Relaxed surfaces of RbBi4Mo26 (P4/mmm)

Miller indices refer to the conventional cell with roughly a = 4.5 Å, c = 28.8 Å. A slab's termination, or an adsorbate's site, needn't be the most stable one. Unless it was free, the lattice is the bulk crystal's, which may come from another functional.

A (001) slab (8 Bi, 52 Mo and 2 Rb atoms), relaxed in r2SCAN:
62
Lattice="6.3577 0 0 0 6.3577 0 0 0 44.7297" pbc="T T F"
Rb 0 0 8.114
Bi 1.595 1.595 11.082
Bi 4.763 1.595 11.082
Bi 1.595 4.763 11.082
Bi 4.763 4.763 11.082
Mo 0 0 13.064
Mo 3.179 0 13.068
Mo 0 3.179 13.068
Mo 3.179 3.179 13.06
Mo 1.589 1.589 14.515
Mo 4.769 1.589 14.515
Mo 1.589 4.769 14.515
Mo 4.769 4.769 14.515
Mo 0 0 16.121
Mo 3.179 0 16.122
Mo 0 3.179 16.122
Mo 3.179 3.179 16.12
Mo 1.59 1.59 17.644
Mo 4.768 1.59 17.644
Mo 1.59 4.768 17.644
Mo 4.768 4.768 17.644
Mo 0 0 19.241
Mo 3.179 0 19.242
Mo 0 3.179 19.242
Mo 3.179 3.179 19.241
Mo 1.589 1.589 20.795
Mo 4.768 1.589 20.795
Mo 1.589 4.768 20.795
Mo 4.768 4.768 20.795
Mo 0 0 22.365
Mo 3.179 0 22.365
Mo 0 3.179 22.365
Mo 3.179 3.179 22.365
Mo 1.589 1.589 23.935
Mo 4.768 1.589 23.935
Mo 1.589 4.768 23.935
Mo 4.768 4.768 23.935
Mo 0 0 25.489
Mo 3.179 0 25.488
Mo 0 3.179 25.488
Mo 3.179 3.179 25.488
Mo 1.589 1.589 27.085
Mo 4.768 1.589 27.085
Mo 1.589 4.768 27.085
Mo 4.768 4.768 27.085
Mo 0 0 28.61
Mo 3.179 0 28.608
Mo 0 3.179 28.608
Mo 3.179 3.179 28.608
Mo 1.59 1.59 30.215
Mo 4.768 1.59 30.215
Mo 1.59 4.768 30.215
Mo 4.768 4.768 30.215
Mo 0 0 31.669
Mo 3.179 0 31.661
Mo 0 3.179 31.661
Mo 3.179 3.179 31.666
Bi 1.584 1.584 33.647
Bi 4.773 1.584 33.647
Bi 1.584 4.773 33.647
Bi 4.773 4.773 33.647
Rb 3.179 3.179 36.616

A (100) slab (12 Bi, 78 Mo and 3 Rb atoms), relaxed in r2SCAN with the first 31 atoms held:
93
Lattice="4.4955 0 0 0 28.8297 0 0 0 27.1389" pbc="T T F"
Rb 0 0 12.446
Bi 2.248 3.135 12.446
Mo 0 5.106 12.446
Mo 2.248 6.563 12.446
Mo 0 8.168 12.446
Mo 2.248 9.692 12.446
Mo 0 11.287 12.446
Mo 2.248 12.844 12.446
Mo 0 14.415 12.446
Mo 2.248 15.986 12.446
Mo 0 17.543 12.446
Mo 2.248 19.138 12.446
Mo 0 20.662 12.446
Mo 2.248 22.267 12.446
Mo 0 23.724 12.446
Bi 2.248 25.694 12.446
Bi 0 3.135 14.693
Mo 2.248 5.118 14.693
Mo 0 6.563 14.693
Mo 2.248 8.169 14.693
Mo 0 9.692 14.693
Mo 2.248 11.288 14.693
Mo 0 12.844 14.693
Mo 2.248 14.415 14.693
Mo 0 15.986 14.693
Mo 2.248 17.542 14.693
Mo 0 19.138 14.693
Mo 2.248 20.66 14.693
Mo 0 22.267 14.693
Mo 2.248 23.711 14.693
Bi 0 25.694 14.693
Bi 2.248 3.912 7.088
Bi 2.248 24.917 7.088
Rb 0 0 7.479
Mo 0 5.364 8.01
Mo 2.248 6.735 7.997
Mo 2.248 22.094 7.997
Mo 0 23.465 8.01
Mo 0 8.252 8.095
Mo 2.248 9.755 8.099
Mo 0 11.341 8.084
Mo 2.248 12.86 8.106
Mo 0 14.415 8.085
Mo 2.248 15.97 8.106
Mo 0 17.489 8.084
Mo 2.248 19.075 8.099
Mo 0 20.578 8.095
Bi 0 3.179 9.915
Bi 0 25.651 9.915
Mo 2.248 5.127 10.069
Mo 2.248 23.703 10.069
Mo 0 6.595 10.205
Mo 2.248 8.194 10.226
Mo 0 9.725 10.231
Mo 2.248 11.299 10.209
Mo 0 12.855 10.226
Mo 2.248 14.415 10.208
Mo 0 15.975 10.226
Mo 2.248 17.53 10.209
Mo 0 19.104 10.231
Mo 2.248 20.636 10.226
Mo 0 22.234 10.205
Mo 2.248 6.603 16.936
Mo 0 8.207 16.908
Mo 2.248 9.732 16.904
Mo 0 11.306 16.927
Mo 2.248 12.856 16.913
Mo 0 14.415 16.931
Mo 2.248 15.974 16.913
Mo 0 17.524 16.927
Mo 2.248 19.098 16.904
Mo 0 20.623 16.908
Mo 2.248 22.227 16.936
Mo 0 5.138 17.057
Mo 0 23.692 17.057
Bi 2.248 3.217 17.237
Bi 2.248 25.612 17.237
Rb 0 0 17.78
Mo 2.248 8.268 19.044
Mo 0 9.772 19.039
Mo 0 12.866 19.034
Mo 0 15.963 19.034
Mo 0 19.057 19.039
Mo 2.248 20.562 19.044
Mo 0 6.768 19.13
Mo 2.248 11.35 19.056
Mo 2.248 14.415 19.057
Mo 2.248 17.48 19.056
Mo 0 22.062 19.13
Mo 2.248 5.394 19.155
Mo 2.248 23.435 19.155
Bi 0 4.021 20.121
Bi 0 24.809 20.121

A (001) slab (4 Bi, 26 Mo and 1 Rb atoms), relaxed in r2SCAN with the first 22 atoms held:
31
Lattice="4.4955 0 0 0 4.4955 0 0 0 41.5944" pbc="T T F"
Mo 0 0 13.056
Mo 2.248 2.248 13.068
Mo 2.248 0 14.513
Mo 0 2.248 14.513
Mo 0 0 16.118
Mo 2.248 2.248 16.119
Mo 2.248 0 17.642
Mo 0 2.248 17.642
Mo 0 0 19.237
Mo 2.248 2.248 19.238
Mo 2.248 0 20.794
Mo 0 2.248 20.794
Mo 0 0 22.365
Mo 2.248 2.248 22.365
Mo 2.248 0 23.936
Mo 0 2.248 23.936
Mo 0 0 25.493
Mo 2.248 2.248 25.492
Mo 2.248 0 27.088
Mo 0 2.248 27.088
Mo 0 0 28.612
Mo 2.248 2.248 28.61
Rb 0 0 7.912
Bi 2.248 0 11.077
Bi 0 2.248 11.077
Mo 2.248 0 30.227
Mo 0 2.248 30.227
Mo 0 0 31.653
Mo 2.248 2.248 31.654
Bi 2.248 0 33.687
Bi 0 2.248 33.687

A (101) slab (12 Bi, 78 Mo and 3 Rb atoms), relaxed in r2SCAN with the first 43 atoms held:
93
Lattice="4.4955 0 0 0 29.1781 0 0 0 30.4804" pbc="T T F"
Bi 0 2.059 12.392
Mo 0 16.64 12.391
Mo 2.248 18.217 12.636
Mo 2.248 4.018 12.697
Mo 0 5.445 12.92
Mo 0 19.722 12.871
Mo 2.248 21.309 13.119
Mo 2.248 7.033 13.167
Mo 0 22.748 13.343
Mo 0 8.537 13.402
Mo 2.248 10.114 13.648
Bi 2.248 24.695 13.647
Mo 0 11.651 13.888
Mo 2.248 13.204 14.13
Rb 0 27.793 14.13
Mo 0 14.756 14.372
Bi 2.248 1.713 14.613
Mo 2.248 16.293 14.612
Mo 0 3.66 14.916
Mo 0 17.87 14.857
Mo 2.248 5.099 15.141
Mo 2.248 19.375 15.092
Mo 0 20.962 15.34
Mo 0 6.685 15.388
Mo 2.248 8.191 15.623
Mo 2.248 22.389 15.562
Mo 0 9.767 15.869
Bi 0 24.349 15.868
Mo 2.248 11.305 16.109
Mo 0 12.857 16.351
Mo 2.248 14.41 16.593
Bi 0 1.366 16.834
Mo 0 15.948 16.833
Mo 2.248 3.326 17.139
Mo 2.248 17.524 17.078
Mo 0 19.03 17.313
Mo 0 4.753 17.362
Mo 2.248 6.34 17.609
Mo 2.248 20.616 17.56
Mo 0 7.845 17.844
Mo 0 22.055 17.785
Mo 2.248 9.421 18.09
Bi 2.248 24.002 18.089
Bi 0 3.797 7.155
Mo 2.248 5.001 8.327
Mo 0 6.351 8.571
Mo 2.248 7.819 8.886
Mo 0 9.303 9.124
Mo 2.248 10.865 9.348
Rb 0 28.763 9.365
Mo 0 12.363 9.606
Mo 2.248 13.898 9.822
Bi 2.248 2.559 9.88
Mo 0 15.437 10.084
Mo 2.248 16.949 10.292
Mo 0 4.402 10.363
Mo 0 18.53 10.546
Bi 0 24.485 10.566
Mo 2.248 5.838 10.713
Mo 2.248 20.03 10.776
Mo 0 7.419 10.987
Mo 0 21.555 10.958
Mo 2.248 8.926 11.226
Mo 2.248 22.934 11.231
Mo 0 10.487 11.445
Mo 2.248 12.02 11.699
Mo 0 13.566 11.919
Mo 2.248 15.108 12.176
Mo 0 10.954 18.304
Mo 2.248 12.496 18.561
Mo 0 14.042 18.783
Mo 2.248 15.573 19.035
Mo 0 3.132 19.245
Mo 0 17.136 19.251
Rb 0 27.51 19.318
Mo 2.248 4.508 19.527
Mo 2.248 18.639 19.49
Mo 0 6.035 19.706
Mo 0 20.23 19.767
Bi 2.248 1.578 19.897
Mo 2.248 7.531 19.935
Mo 2.248 21.646 20.099
Mo 0 9.113 20.187
Mo 2.248 10.623 20.395
Bi 0 23.515 20.598
Mo 0 12.164 20.659
Mo 2.248 13.696 20.875
Mo 0 15.196 21.13
Mo 2.248 16.756 21.354
Mo 0 18.249 21.59
Mo 2.248 19.712 21.899
Mo 0 21.07 22.157
Bi 2.248 22.226 23.351

A (101) slab (20 Bi, 130 Mo and 5 Rb atoms), relaxed in r2SCAN with the first 43 atoms held:
155
Lattice="4.4955 0 0 0 29.1781 0 0 0 39.3641" pbc="T T F"
Bi 0 1.366 16.834
Mo 0 15.948 16.833
Mo 2.248 3.326 17.139
Mo 2.248 17.524 17.078
Mo 0 19.03 17.313
Mo 0 4.753 17.362
Mo 2.248 6.34 17.609
Mo 2.248 20.616 17.56
Mo 0 7.845 17.844
Mo 0 22.055 17.785
Mo 2.248 9.421 18.09
Bi 2.248 24.002 18.089
Mo 0 10.959 18.33
Mo 2.248 12.511 18.572
Rb 0 27.1 18.572
Mo 0 14.064 18.814
Bi 2.248 1.02 19.055
Mo 2.248 15.601 19.053
Mo 0 17.178 19.299
Mo 0 2.967 19.358
Mo 2.248 18.682 19.534
Mo 2.248 4.406 19.583
Mo 0 5.992 19.83
Mo 0 20.27 19.781
Mo 2.248 21.696 20.004
Mo 2.248 7.498 20.065
Mo 0 9.074 20.311
Bi 0 23.656 20.309
Mo 2.248 10.612 20.55
Mo 0 12.165 20.793
Mo 2.248 13.717 21.035
Bi 0 0.674 21.276
Mo 0 15.255 21.274
Mo 2.248 16.831 21.52
Mo 2.248 2.633 21.581
Mo 0 4.06 21.804
Mo 0 18.337 21.755
Mo 2.248 19.923 22.002
Mo 2.248 5.648 22.051
Mo 0 21.363 22.227
Mo 0 7.152 22.286
Mo 2.248 8.729 22.532
Bi 2.248 23.31 22.53
Bi 0 3.983 7.002
Rb 0 0.339 8.158
Mo 2.248 5.138 8.231
Mo 0 6.472 8.522
Mo 2.248 7.904 8.892
Mo 0 9.364 9.168
Mo 2.248 10.894 9.397
Bi 2.248 2.673 9.726
Mo 0 12.37 9.667
Mo 2.248 13.885 9.871
Mo 0 15.394 10.133
Mo 0 4.484 10.248
Bi 0 24.231 10.222
Mo 2.248 16.886 10.325
Mo 0 18.423 10.58
Mo 2.248 5.884 10.667
Mo 2.248 19.905 10.777
Mo 0 21.386 10.881
Mo 0 7.446 10.997
Mo 2.248 22.749 11.022
Mo 2.248 8.94 11.28
Mo 0 10.488 11.512
Mo 2.248 12.01 11.774
Mo 0 13.547 11.992
Bi 0 2.135 12.142
Mo 2.248 15.079 12.244
Mo 0 16.612 12.455
Mo 2.248 4.023 12.578
Mo 2.248 18.159 12.71
Mo 0 5.428 12.873
Mo 0 19.669 12.912
Mo 2.248 21.262 13.095
Mo 2.248 7.023 13.19
Mo 0 22.717 13.16
Bi 2.248 24.64 13.19
Mo 0 8.52 13.462
Rb 0 27.721 13.644
Mo 2.248 10.11 13.712
Mo 0 11.641 13.968
Mo 2.248 13.196 14.197
Mo 0 14.748 14.443
Bi 2.248 1.725 14.502
Mo 2.248 16.282 14.659
Mo 0 3.652 14.856
Mo 0 17.873 14.907
Mo 2.248 5.062 15.106
Mo 2.248 19.378 15.121
Mo 0 20.996 15.327
Mo 0 6.659 15.389
Mo 2.248 22.418 15.498
Mo 2.248 8.164 15.643
Bi 0 24.35 15.687
Mo 0 9.755 15.896
Mo 2.248 11.29 16.148
Mo 0 12.851 16.386
Mo 2.248 14.406 16.63
Mo 0 10.27 22.736
Mo 2.248 11.825 22.978
Mo 0 13.387 23.215
Rb 0 26.429 23.313
Mo 2.248 14.92 23.467
Bi 2.248 0.342 23.667
Mo 0 16.514 23.72
Mo 0 2.253 23.859
Mo 2.248 3.682 24.038
Mo 2.248 18.019 23.972
Mo 0 5.297 24.245
Mo 0 19.622 24.257
Mo 2.248 6.801 24.459
Mo 2.248 21.025 24.503
Mo 0 8.391 24.706
Mo 2.248 9.926 24.922
Bi 0 22.956 24.897
Mo 0 11.479 25.168
Mo 2.248 13.036 25.397
Mo 0 14.567 25.652
Mo 2.248 16.16 25.901
Bi 0 0.009 26.129
Mo 2.248 1.954 26.218
Mo 0 17.66 26.169
Mo 0 3.414 26.267
Mo 2.248 4.997 26.455
Mo 2.248 19.256 26.487
Mo 0 6.513 26.659
Mo 0 20.667 26.786
Mo 2.248 8.058 26.912
Mo 0 9.596 27.122
Bi 2.248 22.582 27.27
Mo 2.248 11.127 27.374
Mo 0 12.668 27.592
Mo 2.248 14.189 27.852
Mo 0 15.743 28.08
Mo 0 1.906 28.303
Mo 2.248 17.233 28.357
Mo 2.248 3.261 28.491
Mo 0 4.759 28.585
Rb 0 26.205 28.567
Mo 0 18.81 28.693
Mo 2.248 6.238 28.786
Mo 0 7.782 29.037
Bi 2.248 0.368 29.06
Mo 2.248 20.201 29.078
Mo 2.248 9.275 29.23
Mo 0 10.792 29.492
Mo 2.248 12.307 29.695
Bi 0 22.054 29.702
Mo 0 13.79 29.963
Mo 2.248 15.321 30.19
Mo 0 16.792 30.463
Mo 2.248 18.226 30.82
Mo 0 19.565 31.133
Bi 2.248 20.666 32.38

A (201) slab (20 Bi, 130 Mo and 5 Rb atoms), relaxed in r2SCAN with the first 56 atoms held:
155
Lattice="4.4955 0 0 0 57.8343 0 0 0 26.8611" pbc="T T F"
Mo 0 15.763 11.434
Mo 2.248 44.68 11.434
Mo 2.248 17.314 11.555
Mo 0 46.232 11.555
Mo 0 18.905 11.679
Mo 2.248 47.822 11.679
Mo 2.248 20.423 11.797
Mo 0 49.342 11.797
Mo 0 22.025 11.922
Mo 2.248 50.942 11.922
Mo 2.248 23.465 12.034
Mo 0 52.395 12.035
Bi 0 25.442 12.188
Bi 2.248 54.359 12.188
Rb 0 57.485 12.432
Bi 2.248 2.776 12.676
Bi 0 31.693 12.676
Mo 0 4.741 12.829
Mo 2.248 33.671 12.83
Mo 2.248 6.193 12.942
Mo 0 35.11 12.942
Mo 0 7.794 13.067
Mo 2.248 36.712 13.067
Mo 2.248 9.313 13.185
Mo 0 38.23 13.185
Mo 0 10.904 13.309
Mo 2.248 39.821 13.309
Mo 2.248 12.455 13.43
Mo 0 41.372 13.43
Mo 0 14.022 13.552
Mo 2.248 42.939 13.552
Mo 2.248 15.588 13.675
Mo 0 44.505 13.675
Mo 0 17.14 13.796
Mo 2.248 46.056 13.795
Mo 2.248 18.73 13.92
Mo 0 47.647 13.92
Mo 0 20.25 14.038
Mo 2.248 49.166 14.038
Mo 2.248 21.85 14.163
Mo 0 50.767 14.163
Mo 0 23.303 14.276
Mo 2.248 52.207 14.275
Bi 2.248 25.267 14.429
Bi 0 54.184 14.429
Rb 0 28.393 14.673
Bi 0 2.602 14.917
Bi 2.248 31.519 14.917
Mo 2.248 4.579 15.071
Mo 0 33.483 15.07
Mo 0 6.019 15.183
Mo 2.248 34.936 15.183
Mo 2.248 7.62 15.308
Mo 0 36.536 15.308
Mo 0 9.138 15.426
Mo 2.248 38.056 15.426
Rb 0 1.207 7.103
Bi 2.248 4.109 7.277
Bi 0 33.007 7.315
Mo 0 5.369 8.42
Mo 2.248 34.268 8.412
Mo 2.248 6.746 8.519
Mo 0 35.644 8.542
Mo 2.248 37.141 8.749
Mo 0 8.244 8.752
Mo 2.248 9.736 8.867
Mo 0 38.645 8.868
Mo 0 11.319 8.962
Mo 2.248 40.227 8.965
Mo 2.248 12.833 9.103
Mo 0 41.745 9.104
Bi 0 53.886 9.109
Mo 0 14.383 9.194
Bi 2.248 25.015 9.151
Mo 2.248 43.296 9.193
Mo 2.248 15.943 9.339
Mo 0 44.854 9.338
Mo 0 17.466 9.433
Mo 2.248 46.379 9.433
Mo 2.248 19.065 9.574
Rb 0 28.367 9.617
Mo 0 47.975 9.573
Mo 0 20.581 9.694
Mo 2.248 22.124 9.745
Mo 2.248 49.491 9.691
Mo 0 51.027 9.753
Mo 0 23.518 9.926
Mo 2.248 52.428 9.916
Bi 2.248 31.945 10.14
Bi 0 3.061 10.198
Mo 2.248 4.978 10.423
Mo 0 33.876 10.479
Mo 0 6.415 10.709
Mo 2.248 35.326 10.71
Mo 2.248 8.009 10.865
Mo 0 36.93 10.864
Mo 0 9.532 10.987
Mo 2.248 38.446 10.988
Mo 2.248 11.111 11.083
Mo 0 40.027 11.084
Mo 0 12.653 11.213
Mo 2.248 41.567 11.211
Mo 2.248 14.212 11.316
Mo 0 43.128 11.316
Mo 2.248 10.72 15.547
Mo 0 39.642 15.546
Mo 0 12.267 15.652
Mo 2.248 41.188 15.652
Mo 2.248 13.825 15.783
Mo 0 42.747 15.784
Mo 0 15.387 15.892
Mo 2.248 44.307 15.891
Mo 2.248 16.926 16.02
Mo 0 45.849 16.02
Mo 0 18.509 16.113
Mo 2.248 47.429 16.116
Mo 2.248 20.021 16.237
Mo 0 48.947 16.24
Mo 0 21.636 16.395
Mo 2.248 50.551 16.394
Mo 2.248 23.062 16.613
Mo 0 52.001 16.625
Bi 0 24.975 16.982
Bi 2.248 53.931 16.965
Mo 0 4.524 17.177
Mo 2.248 33.455 17.19
Mo 0 34.859 17.347
Mo 2.248 5.917 17.358
Mo 0 7.464 17.409
Mo 2.248 36.391 17.416
Mo 2.248 8.977 17.532
Mo 0 37.908 17.532
Rb 0 57.498 17.485
Mo 0 10.578 17.667
Mo 2.248 39.499 17.668
Mo 2.248 12.1 17.757
Mo 0 41.026 17.758
Mo 0 13.659 17.904
Mo 2.248 42.579 17.903
Bi 2.248 3.028 17.954
Mo 2.248 15.205 18
Bi 0 32.02 18.007
Mo 0 44.13 17.998
Mo 0 16.721 18.139
Mo 2.248 45.648 18.139
Mo 2.248 18.299 18.235
Mo 0 47.231 18.236
Mo 0 19.805 18.353
Mo 2.248 48.735 18.355
Mo 2.248 21.294 18.555
Mo 0 50.232 18.561
Mo 0 22.672 18.713
Mo 2.248 51.609 18.693
Bi 2.248 23.892 19.833
Bi 0 52.868 19.79

A (101) slab (12 Bi, 78 Mo and 3 Rb atoms), relaxed in r2SCAN with the first 33 atoms held:
93
Lattice="4.4955 0 0 0 29.1781 0 0 0 28.9835" pbc="T T F"
Mo 2.248 11.998 12.15
Mo 0 13.55 12.392
Mo 2.248 15.103 12.634
Bi 0 2.059 12.875
Mo 0 16.64 12.874
Mo 2.248 18.217 13.12
Mo 2.248 4.018 13.18
Mo 0 5.445 13.403
Mo 0 19.722 13.354
Mo 2.248 21.309 13.602
Mo 2.248 7.033 13.651
Mo 0 22.748 13.826
Mo 0 8.537 13.885
Mo 2.248 10.114 14.131
Bi 2.248 24.695 14.13
Mo 0 11.651 14.371
Mo 2.248 13.204 14.613
Rb 0 27.793 14.613
Mo 0 14.756 14.855
Bi 2.248 1.713 15.096
Mo 2.248 16.293 15.095
Mo 0 17.87 15.34
Mo 0 3.66 15.399
Mo 2.248 5.099 15.624
Mo 2.248 19.375 15.575
Mo 0 20.962 15.823
Mo 0 6.685 15.871
Mo 2.248 22.389 16.045
Mo 2.248 8.191 16.106
Mo 0 9.767 16.352
Bi 0 24.349 16.351
Mo 2.248 11.305 16.592
Mo 0 12.857 16.834
Bi 0 3.766 7.644
Mo 0 14.316 8.215
Mo 2.248 15.771 8.393
Mo 0 17.309 8.583
Bi 2.248 24.737 8.699
Mo 2.248 4.962 8.82
Mo 2.248 18.832 8.805
Mo 0 20.33 9.047
Mo 0 6.312 9.055
Mo 2.248 21.819 9.172
Mo 2.248 7.773 9.384
Mo 0 23.174 9.4
Rb 0 28.214 9.488
Mo 0 9.272 9.614
Mo 2.248 10.856 9.815
Mo 0 12.362 9.998
Mo 2.248 13.847 10.124
Bi 2.248 2.51 10.366
Mo 0 15.419 10.429
Mo 2.248 16.949 10.655
Mo 0 4.392 10.853
Mo 0 18.519 10.925
Mo 2.248 5.831 11.194
Mo 2.248 20.026 11.158
Mo 0 21.618 11.384
Mo 0 7.411 11.472
Mo 2.248 23.078 11.472
Bi 0 25.02 11.641
Mo 2.248 8.922 11.718
Mo 0 10.471 11.919
Mo 2.248 14.402 17.039
Mo 0 15.924 17.295
Mo 2.248 17.482 17.507
Bi 0 1.378 17.576
Mo 2.248 3.323 17.746
Mo 0 4.792 17.848
Mo 0 18.997 17.759
Mo 2.248 20.576 18.033
Mo 2.248 6.374 18.068
Mo 0 7.903 18.298
Mo 0 22.011 18.383
Mo 2.248 9.452 18.571
Mo 0 11.016 18.807
Bi 2.248 23.899 18.859
Mo 2.248 12.5 18.999
Mo 0 14.07 19.153
Mo 2.248 15.556 19.375
Mo 0 17.142 19.623
Mo 0 3.222 19.818
Rb 0 27.383 19.754
Mo 2.248 18.621 19.85
Mo 2.248 4.553 20.05
Mo 0 6.091 20.182
Mo 0 20.086 20.18
Mo 2.248 7.537 20.385
Mo 2.248 21.435 20.407
Bi 2.248 1.635 20.502
Mo 0 9.152 20.579
Mo 2.248 10.581 20.775
Bi 0 22.65 21.571

A (111) slab (16 Bi, 104 Mo and 4 Rb atoms), relaxed in r2SCAN with the first 46 atoms held:
124
Lattice="6.3577 0 0 3.1788 29.0044 0 0 0 29.2153" pbc="T T F"
Rb 3.179 28.308 12.346
Mo 4.768 15.367 12.518
Mo 7.947 15.367 12.518
Mo 3.179 4.391 12.907
Mo 6.358 4.378 12.905
Mo 4.768 18.5 12.864
Mo 7.947 18.5 12.864
Mo 3.179 7.423 13.241
Mo 6.358 7.422 13.241
Mo 4.768 21.61 13.206
Mo 7.947 21.61 13.206
Mo 3.179 10.523 13.583
Mo 6.358 10.522 13.583
Bi 4.768 25.017 13.582
Bi 7.947 25.017 13.582
Mo 3.179 13.631 13.926
Mo 6.358 13.631 13.926
Bi 1.589 2.245 14.269
Bi 4.768 2.245 14.269
Mo 3.179 16.739 14.268
Mo 6.358 16.74 14.269
Mo 1.589 5.652 14.645
Mo 4.768 5.652 14.645
Mo 3.179 19.839 14.61
Mo 6.358 19.841 14.61
Mo 3.179 22.872 14.945
Mo 6.358 22.884 14.946
Mo 1.589 8.763 14.988
Mo 4.768 8.763 14.988
Mo 1.589 11.895 15.333
Mo 4.768 11.895 15.333
Rb 6.358 27.959 15.506
Mo 4.768 15.019 15.678
Mo 7.947 15.019 15.678
Mo 4.768 18.151 16.023
Mo 7.947 18.151 16.023
Mo 3.179 4.03 16.065
Mo 6.358 4.042 16.067
Mo 3.179 7.073 16.401
Mo 6.358 7.075 16.401
Mo 4.768 21.262 16.366
Mo 7.947 21.262 16.366
Mo 3.179 10.174 16.743
Mo 6.358 10.175 16.743
Bi 4.768 24.669 16.742
Bi 7.947 24.669 16.742
Bi 1.575 4.21 7.229
Bi 4.782 4.21 7.229
Rb 3.179 0.896 7.924
Mo 1.701 6.779 8.478
Mo 4.657 6.779 8.478
Mo 1.338 9.621 8.824
Mo 5.02 9.621 8.824
Mo 1.807 12.609 9.185
Mo 4.551 12.609 9.185
Mo 4.999 15.711 9.501
Mo 7.716 15.711 9.501
Mo 3.179 4.952 9.618
Mo 6.358 4.953 9.669
Bi 4.763 24.619 9.705
Bi 7.952 24.619 9.705
Mo 4.522 18.748 9.815
Mo 8.193 18.748 9.815
Mo 3.179 7.91 10.135
Mo 6.358 7.886 10.155
Mo 4.854 21.744 10.17
Mo 7.862 21.744 10.17
Mo 3.179 10.925 10.458
Mo 6.358 10.951 10.48
Bi 1.586 2.757 10.846
Bi 4.772 2.757 10.846
Mo 3.179 14.005 10.776
Mo 6.358 13.996 10.776
Mo 3.179 17.065 11.117
Mo 6.358 17.092 11.107
Mo 6.358 20.145 11.43
Mo 1.584 6.034 11.498
Mo 4.774 6.034 11.498
Mo 3.179 20.158 11.465
Mo 6.358 23.16 11.707
Mo 3.179 23.159 11.755
Mo 1.591 9.155 11.894
Mo 4.767 9.155 11.894
Mo 1.595 12.267 12.229
Mo 4.762 12.267 12.229
Mo 3.179 13.279 17.042
Mo 6.358 13.277 17.044
Mo 3.179 16.37 17.378
Mo 6.358 16.386 17.369
Mo 3.179 19.455 17.705
Mo 6.358 19.464 17.73
Mo 1.578 5.424 17.788
Mo 4.78 5.424 17.788
Bi 1.583 2.302 18.014
Bi 4.775 2.302 18.014
Mo 1.584 8.455 18.134
Mo 4.774 8.455 18.134
Mo 6.358 22.535 18.138
Mo 3.179 22.553 18.116
Mo 1.607 11.557 18.49
Mo 4.751 11.557 18.49
Mo 4.784 14.652 18.821
Mo 7.932 14.652 18.821
Mo 4.765 17.749 19.125
Mo 7.95 17.749 19.125
Rb 3.179 27.105 19.348
Mo 3.179 4.403 19.433
Mo 6.358 4.445 19.486
Mo 6.358 6.884 19.539
Mo 4.747 20.777 19.454
Mo 7.968 20.777 19.454
Mo 3.179 6.821 19.586
Mo 3.179 9.609 19.718
Mo 6.358 10.073 19.765
Mo 6.358 12.78 20.048
Mo 3.179 13.114 20.077
Mo 3.179 15.847 20.369
Mo 6.358 16.277 20.419
Bi 4.766 23.738 20.418
Bi 7.95 23.738 20.418
Mo 3.179 18.933 20.851
Mo 6.358 19.016 20.92
Mo 3.179 21.311 21.34
Mo 6.358 21.385 21.286
